Relaxed structures from a DFT study of one Pb atom on free-standing pristine monolayer 1T-PtSe2

They can include metastable forms and reference structures, such as a clean host or a free molecule. Learned potentials proposed many of the starting structures, and made any amorphous part.

A slab (PbPt16Se32), relaxed in r2SCAN+rVV10:
49
Lattice="14.737 0 0 -7.3685 12.7626 0 0 0 17" pbc="T T F"
Se 4.629 2.672 6.221
Se 8.261 2.673 6.221
Se 2.784 5.866 6.221
Se 6.445 5.85 6.189
Se 10.107 5.866 6.222
Se -2.763 9.043 6.243
Se 0.917 9.042 6.243
Se 4.601 9.013 6.221
Se 8.29 9.013 6.221
Se -0.923 12.229 6.243
Se 0.885 2.641 6.277
Se 12.006 2.64 6.277
Se -0.923 5.839 6.253
Se -4.618 12.238 6.253
Se 2.772 12.238 6.253
Se 6.445 12.271 6.277
Pt 2.776 1.614 7.568
Pt 6.445 1.599 7.563
Pt 10.113 1.614 7.568
Pt 13.814 1.596 7.643
Pt 0.942 4.792 7.569
Pt 4.617 4.795 7.551
Pt 8.273 4.795 7.551
Pt 11.949 4.791 7.569
Pt -0.923 7.977 7.57
Pt 2.763 7.976 7.562
Pt 6.445 7.962 7.551
Pt 10.127 7.976 7.563
Pt 4.611 11.146 7.569
Pt 8.28 11.146 7.568
Pt -2.766 11.169 7.57
Pt 0.92 11.169 7.57
Se 4.611 0.541 8.891
Se 8.279 0.54 8.891
Se 2.778 3.734 8.901
Se 6.445 3.732 8.884
Se 10.112 3.733 8.901
Se -2.776 6.917 8.891
Se 0.93 6.918 8.891
Se 4.61 6.91 8.883
Se 8.28 6.91 8.884
Se -4.61 10.093 8.891
Se -0.923 10.105 8.896
Se 2.764 10.093 8.891
Se 6.446 10.084 8.901
Se 0.967 0.504 8.979
Se 11.924 0.505 8.979
Se -0.923 3.779 8.979
Pb -0.923 1.597 10.811

A slab (PbPt16Se32), relaxed in r2SCAN+rVV10:
49
Lattice="14.737 0 0 -7.3685 12.7626 0 0 0 17" pbc="T T F"
Se 4.701 2.716 6.135
Se 8.186 2.718 6.133
Se 6.445 5.737 6.134
Se 0.903 2.654 6.196
Se 11.988 2.654 6.196
Se 2.762 5.85 6.197
Se -0.923 5.854 6.195
Se 10.129 5.85 6.197
Se -2.762 9.039 6.196
Se 0.916 9.039 6.195
Se 4.6 9.058 6.195
Se 8.291 9.058 6.195
Se -4.62 12.221 6.196
Se -0.923 12.232 6.197
Se 2.774 12.221 6.196
Se 6.446 12.232 6.2
Pt -0.923 1.6 7.537
Pt 2.792 1.614 7.478
Pt 6.445 1.602 7.518
Pt 10.098 1.615 7.477
Pt 0.921 4.786 7.52
Pt 4.609 4.784 7.517
Pt 8.282 4.784 7.517
Pt 11.969 4.786 7.52
Pt 6.445 7.941 7.478
Pt -0.923 7.977 7.524
Pt 2.763 7.976 7.519
Pt 10.128 7.976 7.52
Pt -6.445 11.166 7.536
Pt -2.764 11.17 7.52
Pt 0.919 11.17 7.52
Pt 4.6 11.166 7.536
Se 4.601 0.547 8.828
Se 8.291 0.548 8.827
Se 2.773 3.714 8.828
Se 10.118 3.713 8.827
Se -2.769 6.912 8.849
Se 0.923 6.912 8.849
Se 4.617 6.909 8.827
Se 8.273 6.909 8.828
Se -0.923 10.109 8.849
Se 0.874 0.506 8.903
Se 12.019 0.506 8.904
Se -0.923 3.731 8.853
Se 6.445 3.724 8.854
Se -4.601 10.101 8.853
Se 2.755 10.101 8.853
Se 6.446 10.158 8.902
Pb 6.448 12.231 10.867

A slab (PbPt16Se32), relaxed in r2SCAN+rVV10:
49
Lattice="14.737 0 0 -7.3685 12.7626 0 0 0 17" pbc="T T F"
Se 8.352 2.742 6.132
Se 11.841 2.736 6.136
Se 10.091 5.754 6.133
Se 0.899 2.677 6.194
Se 4.55 2.675 6.196
Se -0.961 5.872 6.195
Se 2.724 5.875 6.195
Se 6.409 5.872 6.198
Se -2.8 9.081 6.196
Se 0.884 9.061 6.194
Se 4.564 9.061 6.195
Se 8.248 9.08 6.197
Se -0.975 12.242 6.196
Se 6.421 12.241 6.194
Se -4.645 12.253 6.202
Se 2.724 12.254 6.195
Pt 2.723 1.623 7.537
Pt 6.441 1.636 7.477
Pt 10.092 1.624 7.516
Pt 13.747 1.635 7.477
Pt 0.879 4.808 7.519
Pt 4.568 4.807 7.52
Pt 8.255 4.806 7.519
Pt 11.929 4.806 7.516
Pt -0.962 7.998 7.519
Pt 2.724 7.999 7.522
Pt 6.41 7.998 7.52
Pt 10.093 7.962 7.478
Pt -2.8 11.189 7.539
Pt 0.882 11.192 7.518
Pt 4.565 11.192 7.519
Pt 8.246 11.188 7.537
Se 8.248 0.569 8.826
Se 11.937 0.569 8.827
Se -0.971 3.736 8.827
Se 6.419 3.735 8.829
Se -2.816 6.93 8.827
Se 0.878 6.934 8.847
Se 4.57 6.933 8.848
Se 8.264 6.931 8.829
Se 2.724 10.131 8.847
Se 0.925 0.529 8.902
Se 4.519 0.529 8.905
Se 10.093 3.745 8.854
Se 2.723 3.753 8.853
Se -0.953 10.122 8.852
Se 6.401 10.123 8.853
Se -4.646 10.18 8.906
Pb -4.657 12.263 10.868

A slab (PbPt16Se32), relaxed in r2SCAN+rVV10:
49
Lattice="14.737 0 0 -7.3685 12.7626 0 0 0 17" pbc="T T F"
Se 5.36 11.605 6.38
Se 8.236 8.509 7.136
Pt -5.506 10.662 7.427
Se -4.168 12.635 7.381
Se 4.432 8.904 7.503
Se -2.694 9.062 7.522
Se 8.303 2.667 7.646
Se 10.185 5.734 7.579
Se 6.408 5.777 7.609
Se 2.561 12.275 7.58
Se 12.09 2.622 7.735
Se 4.642 2.743 7.707
Se -0.888 5.848 7.724
Se 0.904 9.057 7.719
Se -0.861 12.284 7.674
Se 0.948 2.738 7.83
Se 2.74 5.857 7.766
Pb 7.2 12.123 8.183
Pt 4.383 11.081 8.687
Pt 10.131 7.928 8.769
Pt 6.42 7.977 8.764
Pt 8.298 4.787 8.943
Pt -2.702 11.226 8.91
Pt 6.48 1.636 9.01
Pt 10.146 1.596 8.954
Pt -2.75 4.79 9.018
Pt -0.937 7.994 9
Pt 0.876 11.192 9.047
Pt 2.828 1.697 9.081
Pt 0.919 4.842 9.137
Pt 4.613 4.835 9.067
Pt 2.726 7.987 9.054
Pt -0.844 1.705 9.221
Se -4.823 10.236 9.708
Se 6.332 10.156 9.965
Se 8.283 6.98 10.139
Se 11.967 0.417 10.199
Se 4.66 0.539 10.335
Se 8.313 0.572 10.332
Se 10.133 3.725 10.301
Se 6.486 3.766 10.34
Se -2.828 6.99 10.273
Se 4.667 7.027 10.305
Se -1.015 10.093 10.347
Se 2.792 3.781 10.45
Se 0.844 6.978 10.444
Se 2.759 10.143 10.353
Se -0.96 3.89 10.495
Se 1.064 0.82 10.62

A slab (PbPt16Se32), relaxed in r2SCAN+rVV10:
49
Lattice="14.737 0 0 -7.3685 12.7626 0 0 0 17" pbc="T T F"
Se 5.335 11.585 6.459
Pb 0.208 0.124 6.647
Se 12.04 2.64 7.694
Se 10.152 5.864 7.735
Se 4.513 8.892 7.671
Se 8.305 9.11 7.694
Se 2.588 12.229 7.671
Se 4.654 2.689 7.804
Se 8.285 2.667 7.752
Se 1.023 2.774 7.794
Se 6.45 5.845 7.752
Se -0.878 5.859 7.809
Se 0.916 9.039 7.836
Se -2.735 9.076 7.809
Se -4.457 12.265 7.794
Se 2.746 5.854 7.857
Se -0.927 12.218 7.857
Pt 4.494 11.105 8.784
Pt -0.828 1.609 9.037
Pt 10.157 1.584 9.005
Pt 6.448 8.008 9.005
Pt -6.391 11.245 9.037
Pt 2.824 1.633 9.127
Pt 6.481 1.61 9.133
Pt -2.745 4.769 9.061
Pt 4.633 4.811 9.133
Pt 8.307 4.798 9.067
Pt -4.613 8.005 9.061
Pt -0.923 7.978 9.139
Pt 0.926 4.827 9.215
Pt 2.757 7.969 9.16
Pt -2.726 11.154 9.214
Pt 0.91 11.169 9.16
Se 12.057 0.435 10.155
Se 6.403 10.227 10.155
Se 0.948 0.55 10.389
Se 8.351 0.56 10.425
Se 10.159 3.699 10.363
Se 6.493 3.751 10.435
Se -2.777 6.907 10.434
Se 4.658 6.955 10.425
Se 8.281 6.952 10.363
Se 2.825 10.141 10.434
Se 4.636 0.563 10.494
Se 2.803 3.737 10.494
Se -0.953 3.78 10.468
Se 0.885 6.972 10.541
Se -0.889 10.047 10.541
Se -4.573 10.051 10.467

A slab (PbPt16Se32), relaxed in r2SCAN+rVV10:
49
Lattice="14.737 0 0 -7.3685 12.7626 0 0 0 17" pbc="T T F"
Se 0.774 2.698 6.018
Se 11.865 2.664 5.984
Se -0.978 5.796 5.965
Se 10.034 5.795 6.022
Se 8.239 8.947 5.984
Se -2.84 9.02 5.965
Se 0.892 9.025 6.011
Se 4.573 9.018 6.042
Se -4.648 12.087 6.017
Se 2.725 12.217 6.042
Se 6.425 12.22 6.016
Se 8.168 2.628 6.139
Se 2.76 5.81 6.126
Se 6.358 5.763 6.139
Se -0.958 12.251 6.126
Se 4.313 2.492 6.681
Pt 13.737 1.623 7.308
Pt 11.913 4.763 7.328
Pt 10.08 7.939 7.328
Pt -0.971 7.95 7.291
Pt 8.272 11.089 7.309
Pt 10.099 1.576 7.377
Pt 0.861 4.784 7.38
Pt 8.23 4.754 7.438
Pt 2.726 7.975 7.378
Pt 6.412 7.961 7.376
Pt -2.797 11.12 7.379
Pt 0.899 11.139 7.378
Pt 4.581 11.155 7.351
Pt 6.449 1.516 7.596
Pt 4.536 4.83 7.595
Se -2.799 6.894 8.632
Se 11.964 0.509 8.687
Se -0.99 3.711 8.671
Se 10.11 3.7 8.715
Se 0.841 6.939 8.673
Se 8.257 6.908 8.715
Se -0.94 10.025 8.673
Se -4.651 10.053 8.671
Se 2.747 10.096 8.695
Se 6.42 10.11 8.688
Se 8.365 0.458 8.771
Se 4.578 7.018 8.77
Pb 0.999 0.58 8.858
Pt 3.354 1.938 8.879
Se 6.444 3.723 8.88
Se 4.929 0.142 9.059
Se 2.587 4.2 9.059
Se 2.211 1.278 11.035

A slab (PbPt16Se32), relaxed in r2SCAN+rVV10:
49
Lattice="14.737 0 0 -7.3685 12.7626 0 0 0 17" pbc="T T F"
Se 0.546 2.875 6.936
Se 4.979 2.876 6.936
Se -4.608 11.802 6.937
Se 8.336 2.689 7.158
Se 11.924 2.689 7.158
Se -0.972 5.877 7.158
Se 2.761 5.876 7.172
Se 6.495 5.877 7.158
Se 10.13 5.851 7.195
Se -2.767 8.986 7.159
Se 0.921 9.043 7.202
Se 4.601 9.042 7.202
Se 8.289 8.986 7.159
Se -0.901 12.219 7.173
Se 2.761 12.229 7.203
Se 6.423 12.219 7.174
Pb 2.763 1.598 7.498
Pt 6.487 1.596 8.484
Pt 10.13 1.595 8.526
Pt 13.773 1.595 8.485
Pt 0.899 4.822 8.483
Pt 4.624 4.823 8.483
Pt 8.301 4.795 8.515
Pt 11.959 4.794 8.515
Pt -0.922 7.978 8.525
Pt 2.761 7.983 8.53
Pt 6.444 7.978 8.526
Pt 10.13 7.963 8.515
Pt -2.744 11.134 8.484
Pt 8.266 11.133 8.485
Pt 0.924 11.166 8.53
Pt 4.598 11.165 8.531
Se 8.273 0.54 9.844
Se 11.986 0.54 9.845
Se -0.916 3.719 9.826
Se 6.439 3.72 9.826
Se 0.92 6.897 9.843
Se 4.602 6.898 9.843
Se -4.607 10.114 9.827
Se -0.937 10.114 9.844
Se 6.459 10.113 9.844
Se 10.13 3.721 9.853
Se -2.762 6.916 9.852
Se 8.285 6.916 9.853
Se 2.761 10.104 9.862
Se 0.668 0.388 10.001
Se 4.851 0.39 9.998
Se 2.761 4.007 9.994
Pt 2.759 1.593 10.064

A slab (PbPt16Se32), relaxed in r2SCAN+rVV10:
49
Lattice="14.737 0 0 -7.3685 12.7626 0 0 0 17" pbc="T T F"
Pb 2.762 1.597 6.189
Se 0.869 2.688 8.021
Se 4.653 2.687 8.02
Se -4.607 12.176 8.019
Se 8.296 2.652 8.109
Se 11.963 2.652 8.109
Se -0.921 5.862 8.109
Se 2.761 5.871 8.099
Se 6.443 5.862 8.109
Se 10.13 5.851 8.103
Se -2.754 9.038 8.109
Se 0.926 9.045 8.116
Se 4.596 9.045 8.116
Se 8.276 9.037 8.109
Se -0.905 12.222 8.098
Se 2.761 12.224 8.116
Se 6.428 12.222 8.099
Pt 2.761 1.596 9.356
Pt 6.461 1.579 9.431
Pt 10.13 1.593 9.438
Pt 13.799 1.579 9.431
Pt -2.765 4.787 9.429
Pt 0.926 4.809 9.432
Pt 4.595 4.809 9.432
Pt 8.287 4.787 9.429
Pt -4.607 7.979 9.429
Pt -0.921 7.979 9.437
Pt 2.761 7.994 9.449
Pt 6.443 7.979 9.437
Pt -2.742 11.164 9.431
Pt 0.933 11.16 9.449
Pt 4.589 11.16 9.449
Pt 8.263 11.163 9.432
Se 0.953 0.552 10.722
Se 4.569 0.553 10.722
Se -0.913 3.718 10.747
Se 2.761 3.684 10.722
Se 6.435 3.718 10.747
Se -4.607 10.117 10.746
Se 8.312 0.521 10.779
Se 11.949 0.522 10.778
Se 10.13 3.726 10.757
Se -2.767 6.913 10.757
Se 0.917 6.942 10.778
Se 4.605 6.943 10.779
Se 8.29 6.913 10.756
Se -0.9 10.088 10.78
Se 2.761 10.104 10.811
Se 6.42 10.087 10.78

A slab (PbPt16Se32), relaxed in r2SCAN+rVV10:
49
Lattice="14.737 0 0 -7.3685 12.7626 0 0 0 17" pbc="T T F"
Pt 8.276 11.176 6.935
Se 8.276 8.763 7.002
Se -4.37 12.385 7.004
Se 6.186 12.385 7.004
Se 8.276 2.67 7.14
Se -0.937 5.859 7.15
Se 2.753 5.859 7.15
Se 0.908 9.054 7.15
Se 0.908 2.662 7.176
Se 4.579 2.661 7.158
Se 11.974 2.661 7.158
Se 6.435 5.876 7.158
Se 10.118 5.876 7.158
Se -2.784 9.055 7.175
Se 4.6 9.056 7.176
Se -0.949 12.234 7.158
Se 2.765 12.234 7.158
Pt 2.771 1.641 8.518
Pt 6.439 1.609 8.472
Pt 10.114 1.609 8.472
Pt 13.782 1.641 8.518
Pt 0.908 4.812 8.487
Pt 4.594 4.796 8.476
Pt 8.276 4.791 8.472
Pt 11.959 4.796 8.477
Pt -0.922 7.98 8.487
Pt 2.737 7.98 8.487
Pt 6.415 7.952 8.517
Pt 10.138 7.952 8.517
Pt -2.736 11.179 8.518
Pt 0.908 11.18 8.477
Pt 4.551 11.179 8.518
Pb 8.277 11.179 9.5
Se 8.276 0.545 9.8
Se 4.614 0.555 9.829
Se 11.939 0.555 9.829
Se 6.437 3.732 9.8
Se 10.116 3.732 9.8
Se -0.933 3.789 9.844
Se 2.749 3.789 9.844
Se -2.728 6.898 9.844
Se 0.908 6.924 9.807
Se 4.544 6.898 9.844
Se 8.276 6.899 9.829
Se -0.887 10.086 9.844
Se 2.703 10.086 9.844
Se 0.908 0.973 10.065
Se -4.246 9.899 10.065
Se 6.063 9.899 10.065

A slab (PbPt16Se32), relaxed in r2SCAN+rVV10:
49
Lattice="14.737 0 0 -7.3685 12.7626 0 0 0 17" pbc="T T F"
Se 8.287 8.756 6.318
Se 6.46 5.82 6.441
Se 10.115 5.819 6.44
Se 4.562 2.592 6.536
Se 8.287 2.603 6.502
Se 12.013 2.593 6.536
Se -0.915 5.852 6.502
Se 2.754 5.852 6.501
Se 0.919 9.045 6.5
Se -2.777 9.051 6.501
Se 4.616 9.051 6.502
Se -0.948 12.219 6.526
Se 2.787 12.219 6.527
Se 0.918 2.676 6.63
Se -4.714 12.262 6.716
Se 6.554 12.263 6.716
Pt 8.288 4.745 7.781
Pt 4.607 4.771 7.792
Pt 11.968 4.771 7.793
Pt 6.446 7.903 7.791
Pt 10.129 7.903 7.79
Pt -0.928 7.985 7.825
Pt 2.767 7.986 7.825
Pt 0.919 11.162 7.834
Pt 6.441 1.575 7.851
Pt 10.134 1.575 7.851
Pt 0.919 4.831 7.873
Pt 8.289 10.987 7.899
Pt -2.772 11.177 7.871
Pt 4.611 11.178 7.871
Pt -0.921 1.661 7.994
Pt 2.758 1.661 7.993
Se 6.444 3.719 9.134
Se 10.131 3.719 9.135
Se -2.76 6.883 9.139
Se 4.597 6.883 9.14
Se 8.288 6.854 9.105
Se 4.618 0.526 9.233
Se 8.287 0.52 9.176
Se 11.957 0.527 9.234
Se -0.95 3.842 9.233
Se 2.788 3.842 9.233
Se 0.92 6.958 9.165
Se -4.52 9.979 9.186
Se 6.359 9.98 9.187
Se -0.914 10.101 9.162
Se 2.753 10.101 9.162
Se 0.919 1.307 9.662
Pb -6.448 11.506 10.682

A slab (PbPt16Se32), relaxed in r2SCAN+rVV10:
49
Lattice="14.737 0 0 -7.3685 12.7626 0 0 0 17" pbc="T T F"
Se 8.198 8.695 5.996
Se -4.634 12.082 6.049
Se 11.87 2.642 6.087
Se 0.683 2.778 6.13
Se -0.96 5.79 6.135
Se 10.062 5.794 6.097
Se -2.838 9.018 6.114
Se 6.347 12.181 6.083
Se 8.229 2.601 6.186
Se 6.408 5.792 6.202
Se 4.543 8.932 6.203
Se 0.902 8.963 6.183
Se -0.935 12.185 6.217
Se 2.714 12.156 6.161
Se 2.739 5.699 6.372
Se 4.475 2.504 6.6
Pt 8.212 10.999 7.291
Pt 13.651 1.583 7.421
Pt 11.917 4.729 7.433
Pt 10.07 7.907 7.436
Pt 10.114 1.532 7.473
Pt 8.262 4.728 7.499
Pt -0.994 7.944 7.455
Pt 6.397 7.903 7.526
Pt -2.817 11.127 7.493
Pt 0.9 11.087 7.515
Pt 4.559 11.091 7.473
Pt 6.517 1.481 7.628
Pt 0.778 4.778 7.644
Pt 2.721 7.896 7.57
Pt 4.666 4.709 7.674
Pb 1.497 0.819 8.103
Se -4.721 10.049 8.717
Se 11.963 0.443 8.807
Se 10.114 3.67 8.794
Se -2.823 6.861 8.767
Se 8.272 6.855 8.823
Se -0.984 10.047 8.816
Se 2.743 10.04 8.847
Se 6.451 10.08 8.751
Se 8.37 0.425 8.869
Pt 3.547 2.281 8.873
Se -1.067 3.634 8.872
Se 6.538 3.656 8.949
Se 4.598 6.893 8.933
Se 0.788 6.952 8.882
Se 4.927 0.254 9.126
Se 2.449 4.351 9.466
Se 2.242 2.574 11.004

A slab (PbPt16Se32), relaxed in r2SCAN+rVV10:
49
Lattice="14.737 0 0 -7.3685 12.7626 0 0 0 17" pbc="T T F"
Pb 7.996 11.336 6.319
Se 5.774 12.62 7.333
Se 0.938 2.667 7.766
Se 4.616 2.663 7.839
Se 8.255 2.679 7.835
Se 11.887 2.742 7.769
Se 2.777 5.842 7.824
Se 6.45 5.838 7.839
Se 8.359 8.899 7.815
Se 4.607 9.021 7.765
Se -4.449 12.241 7.814
Se 2.648 12.265 7.768
Se -0.917 5.844 7.866
Se 10.16 5.828 7.863
Se -2.71 9.009 7.896
Se 0.928 9.039 7.865
Se -0.889 12.217 7.863
Pt 13.761 1.624 9.005
Pt 4.553 11.201 9.004
Pt 2.755 1.592 9.129
Pt 10.097 1.615 9.127
Pt 0.941 4.77 9.148
Pt 2.787 7.968 9.148
Pt 6.446 7.985 9.129
Pt -6.287 11.074 9.1
Pt 6.441 1.593 9.175
Pt -2.745 4.779 9.21
Pt 4.614 4.781 9.167
Pt 8.288 4.793 9.175
Pt -4.538 7.938 9.212
Pt -0.882 7.954 9.218
Pt -2.696 11.128 9.212
Pt 0.936 11.155 9.209
Se 0.845 0.451 10.282
Se 6.479 10.21 10.282
Se 11.963 0.538 10.369
Se 4.595 0.526 10.5
Se 8.295 0.538 10.5
Se -0.878 3.649 10.464
Se 2.764 3.693 10.474
Se 6.447 3.722 10.5
Se 10.128 3.714 10.5
Se 0.974 6.883 10.497
Se 4.63 6.927 10.474
Se 8.29 6.925 10.5
Se 2.848 10.104 10.463
Se -2.724 6.908 10.562
Se -0.897 10.072 10.561
Se -4.363 9.963 10.681

A slab (PbPt16Se32), relaxed in r2SCAN+rVV10:
49
Lattice="14.737 0 0 -7.3685 12.7626 0 0 0 17" pbc="T T F"
Pb 2.472 1.764 6.317
Se 0.251 3.046 7.335
Se 4.762 2.669 7.815
Se 11.858 2.693 7.769
Se -1.008 5.932 7.769
Se 2.781 5.859 7.765
Se 6.458 5.854 7.84
Se 10.097 5.87 7.836
Se 4.618 9.033 7.825
Se 8.291 9.029 7.839
Se -4.536 12.091 7.814
Se 6.448 12.211 7.765
Se 8.322 2.646 7.863
Se -2.736 9.018 7.863
Se 0.926 9.035 7.867
Se -0.867 12.2 7.897
Se 2.77 12.229 7.867
Pt 13.764 1.629 9.005
Pt 0.866 4.814 9.005
Pt 2.923 1.503 9.099
Pt 4.597 4.783 9.129
Pt 11.939 4.806 9.128
Pt 2.782 7.96 9.149
Pt -6.449 11.176 9.128
Pt 4.629 11.159 9.149
Pt 6.515 1.556 9.212
Pt 10.146 1.583 9.211
Pt 8.283 4.784 9.176
Pt -4.607 7.984 9.175
Pt -0.903 7.97 9.21
Pt 6.456 7.972 9.167
Pt -2.696 11.128 9.212
Pt 0.96 11.145 9.22
Se 0.953 0.638 10.281
Se 2.687 3.642 10.281
Se -0.932 3.728 10.369
Se 12.059 0.532 10.464
Se 6.436 3.716 10.501
Se 10.137 3.729 10.5
Se 0.963 6.839 10.464
Se -2.766 6.905 10.5
Se 4.606 6.884 10.474
Se 8.289 6.913 10.501
Se -4.605 10.117 10.5
Se 2.815 10.073 10.499
Se 6.473 10.118 10.474
Se 8.313 0.501 10.562
Se -0.883 10.099 10.562
Se 4.852 0.389 10.683
